Relaxed structures: Fm-3m NbN(100) on Pnma GeS(100)

8 cells of NbN(100) on 5 of GeS(100), with [001] along [001]; the film is strained by +2.2% and +0.1% in the plane and −0.1% along its normal. The learned potential PET-MAD placed the film on the substrate, for up to three pairs of terminations. DFT then relaxed up to 6 Å on each side of the interface, with the rest of the substrate held and the rest of the film rigid, and the same atoms of each slab alone.

The interface (50 Ge, 48 N, 48 Nb and 50 S atoms), relaxed in r2SCAN+rVV10:
196
Lattice="0 4.4093 0 -18.0104 0 0 0 0 51.2" pbc="T T F"
Ge -15.31 2.646 6.777
Ge -11.707 2.646 6.777
Ge -8.105 2.646 6.777
Ge -4.503 2.646 6.777
Ge -0.901 2.646 6.777
S -17.108 4.247 7.087
S -13.505 4.247 7.087
S -9.903 4.247 7.087
S -6.301 4.247 7.087
S -2.699 4.247 7.087
S -15.305 2.056 9.118
S -11.703 2.056 9.118
S -8.101 2.056 9.118
S -4.499 2.056 9.118
S -0.897 2.056 9.118
Ge -17.107 0.457 9.42
Ge -13.505 0.457 9.42
Ge -9.902 0.457 9.42
Ge -6.3 0.457 9.42
Ge -2.698 0.457 9.42
Ge -15.309 3.83 12.141
Ge -11.707 3.83 12.141
Ge -8.105 3.83 12.141
Ge -4.503 3.83 12.141
Ge -0.901 3.83 12.141
S -17.11 2.235 12.437
S -13.508 2.235 12.437
S -9.906 2.235 12.437
S -6.304 2.235 12.437
S -2.702 2.235 12.437
S -15.309 0.03 14.506
S -11.707 0.03 14.506
S -8.105 0.03 14.506
S -4.503 0.03 14.506
S -0.901 0.03 14.506
Ge -17.11 1.626 14.802
Ge -13.508 1.626 14.802
Ge -9.906 1.626 14.802
Ge -6.304 1.626 14.802
Ge -2.702 1.626 14.802
Ge -15.309 2.784 17.401
Ge -11.707 2.784 17.401
Ge -8.105 2.784 17.401
Ge -4.503 2.784 17.401
Ge -0.901 2.784 17.401
S -17.11 4.379 17.696
S -13.508 4.379 17.696
S -9.906 4.379 17.696
S -6.304 4.379 17.696
S -2.702 4.379 17.696
S -15.309 2.174 19.766
S -11.707 2.174 19.766
S -8.105 2.174 19.766
S -4.503 2.174 19.766
S -0.901 2.174 19.766
Ge -17.11 0.579 20.061
Ge -13.508 0.579 20.061
Ge -9.906 0.579 20.061
Ge -6.304 0.579 20.061
Ge -2.702 0.579 20.061
Ge -15.309 3.83 22.66
Ge -11.707 3.83 22.66
Ge -8.105 3.83 22.66
Ge -4.503 3.83 22.66
Ge -0.901 3.83 22.66
S -17.11 2.235 22.955
S -13.508 2.235 22.955
S -9.906 2.235 22.955
S -6.304 2.235 22.955
S -2.702 2.235 22.955
S -15.309 0.03 25.025
S -11.707 0.03 25.025
S -8.105 0.03 25.025
S -4.503 0.03 25.025
S -0.901 0.03 25.025
Ge -17.11 1.626 25.32
Ge -13.508 1.626 25.32
Ge -9.906 1.626 25.32
Ge -6.304 1.626 25.32
Ge -2.702 1.626 25.32
Ge -4.491 2.785 27.727
Ge -8.086 2.783 27.764
S -6.294 4.362 27.996
Ge -11.632 2.748 28.1
Ge -0.956 2.739 28.087
Ge -15.312 2.768 28.252
S -2.686 4.35 28.252
S -9.896 4.359 28.267
S -17.141 4.346 28.512
S -13.47 4.344 28.502
S -7.957 2.193 30.135
S -4.602 2.201 30.079
Ge -6.26 0.495 30.396
Ge -9.583 0.561 30.624
Ge -3.006 0.578 30.618
S -11.46 2.095 30.597
S -1.141 2.107 30.58
S -15.319 2.057 30.667
Ge -17.283 0.588 30.787
Ge -13.34 0.581 30.776
N -10.952 0.024 33.315
N -6.388 0.044 33.289
N -1.687 0.016 33.294
N -15.335 0.062 33.258
N -17.56 2.223 33.325
N -13.148 2.2 33.28
N -8.735 2.247 33.254
N -4.098 2.279 33.294
Nb -8.661 0.036 33.436
Nb -3.862 0.036 33.412
Nb -1.815 2.239 33.433
Nb -11.008 2.264 33.448
Nb -6.569 2.248 33.454
Nb -15.34 2.287 33.468
Nb -17.45 4.393 33.475
Nb -13.196 4.374 33.472
Nb -6.518 0.098 35.477
N -4.268 0.096 35.497
N -10.722 2.135 35.533
Nb -8.475 2.169 35.461
N -1.689 2.201 35.524
Nb -17.46 2.279 35.53
Nb -12.967 2.29 35.499
N -6.197 2.297 35.509
Nb -3.943 2.304 35.475
Nb -10.979 4.332 35.526
Nb -15.466 4.36 35.5
N -8.755 4.375 35.534
Nb -2 4.402 35.478
N -17.731 0.064 35.569
N -13.219 0.082 35.571
N -15.214 2.154 35.556
Nb -17.466 0.001 37.733
N -15.216 0.011 37.694
N -10.705 0.136 37.707
Nb -3.983 0.087 37.686
Nb -8.441 0.157 37.715
Nb -6.51 2.146 37.696
N -17.771 2.205 37.712
Nb -15.52 2.219 37.703
N -13.223 2.167 37.697
Nb -2.029 2.154 37.695
Nb -10.967 2.347 37.697
N -8.727 2.343 37.665
N -4.263 2.277 37.688
Nb -12.933 4.361 37.736
N -6.213 4.371 37.68
N -1.737 4.373 37.683
N -17.627 0.03 39.862
Nb -15.376 0.03 39.862
N -13.125 0.03 39.862
Nb -10.873 0.03 39.862
N -8.622 0.03 39.862
Nb -6.371 0.03 39.862
N -4.119 0.03 39.862
Nb -1.868 0.03 39.862
Nb -17.627 2.235 39.862
N -15.376 2.235 39.862
Nb -13.125 2.235 39.862
N -10.873 2.235 39.862
Nb -8.622 2.235 39.862
N -6.371 2.235 39.862
Nb -4.119 2.235 39.862
N -1.868 2.235 39.862
N -15.365 0.035 42.019
N -10.862 0.035 42.019
N -6.359 0.035 42.019
N -1.857 0.035 42.019
N -17.616 2.24 42.019
N -13.113 2.24 42.019
N -8.611 2.24 42.019
N -4.108 2.24 42.019
Nb -17.616 0.036 42.19
Nb -13.113 0.036 42.19
Nb -8.611 0.036 42.19
Nb -4.108 0.036 42.19
Nb -15.364 2.24 42.19
Nb -10.862 2.24 42.19
Nb -6.359 2.24 42.19
Nb -1.857 2.24 42.19
Nb -15.368 0.035 44.111
Nb -10.866 0.035 44.111
Nb -6.363 0.035 44.111
Nb -1.861 0.035 44.111
Nb -17.62 2.24 44.111
Nb -13.117 2.24 44.111
Nb -8.615 2.24 44.111
Nb -4.112 2.24 44.111
N -17.618 0.035 44.383
N -13.115 0.035 44.383
N -8.613 0.035 44.383
N -4.11 0.035 44.383
N -15.367 2.24 44.383
N -10.864 2.24 44.383
N -6.362 2.24 44.383
N -1.859 2.24 44.383

The strained slab of Fm-3m NbN(100) alone (48 N and 48 Nb atoms), relaxed in r2SCAN+rVV10:
96
Lattice="0 4.4093 0 -18.0104 0 0 0 0 25.6" pbc="T T F"
N -17.38 2.169 7.177
N -12.878 2.17 7.177
N -8.375 2.17 7.177
N -3.872 2.17 7.177
N -15.185 4.374 7.177
N -10.682 4.375 7.177
N -6.18 4.374 7.177
N -1.677 4.374 7.177
Nb -15.087 2.17 7.468
Nb -10.584 2.17 7.468
Nb -6.082 2.17 7.468
Nb -1.579 2.169 7.468
Nb -17.48 4.375 7.468
Nb -12.977 4.375 7.468
Nb -8.475 4.376 7.468
Nb -3.972 4.375 7.468
Nb -17.551 2.158 9.461
N -15.318 2.162 9.511
Nb -13.048 2.167 9.46
N -10.815 2.173 9.511
Nb -8.546 2.157 9.46
N -6.313 2.166 9.511
Nb -4.043 2.162 9.46
N -1.81 2.17 9.511
N -17.245 4.362 9.51
Nb -15.012 4.367 9.46
N -12.742 4.372 9.51
Nb -10.509 4.378 9.46
N -8.239 4.362 9.51
Nb -6.007 4.371 9.46
N -3.737 4.367 9.51
Nb -1.504 4.375 9.46
N -17.263 2.165 11.651
Nb -15.004 2.164 11.701
N -12.76 2.16 11.65
Nb -10.502 2.157 11.701
N -8.258 2.168 11.65
Nb -5.999 2.163 11.701
N -3.755 2.163 11.65
Nb -1.496 2.16 11.701
Nb -17.557 4.37 11.699
N -15.299 4.37 11.65
Nb -13.054 4.364 11.7
N -10.796 4.362 11.65
Nb -8.552 4.372 11.7
N -6.294 4.368 11.651
Nb -4.049 4.368 11.7
N -1.791 4.366 11.65
Nb -17.416 2.157 13.841
N -15.165 2.157 13.841
Nb -12.913 2.157 13.841
N -10.662 2.157 13.841
Nb -8.411 2.157 13.841
N -6.159 2.157 13.841
Nb -3.908 2.157 13.841
N -1.657 2.157 13.841
N -17.416 4.362 13.841
Nb -15.165 4.362 13.841
N -12.913 4.362 13.841
Nb -10.662 4.362 13.841
N -8.411 4.362 13.841
Nb -6.159 4.362 13.841
N -3.908 4.362 13.841
Nb -1.657 4.362 13.841
N -17.405 2.163 15.998
N -12.902 2.163 15.998
N -8.399 2.163 15.998
N -3.897 2.163 15.998
N -15.153 4.367 15.998
N -10.651 4.367 15.998
N -6.148 4.367 15.998
N -1.646 4.367 15.998
Nb -15.153 2.163 16.169
Nb -10.651 2.163 16.169
Nb -6.148 2.163 16.169
Nb -1.645 2.163 16.169
Nb -17.404 4.368 16.169
Nb -12.902 4.368 16.169
Nb -8.399 4.368 16.169
Nb -3.897 4.368 16.169
Nb -17.408 2.163 18.09
Nb -12.906 2.163 18.09
Nb -8.403 2.163 18.09
Nb -3.901 2.163 18.09
Nb -15.157 4.367 18.09
Nb -10.655 4.367 18.09
Nb -6.152 4.367 18.09
Nb -1.649 4.367 18.09
N -15.155 2.163 18.362
N -10.653 2.163 18.362
N -6.15 2.163 18.362
N -1.648 2.163 18.362
N -17.407 4.367 18.362
N -12.904 4.367 18.362
N -8.402 4.367 18.362
N -3.899 4.367 18.362
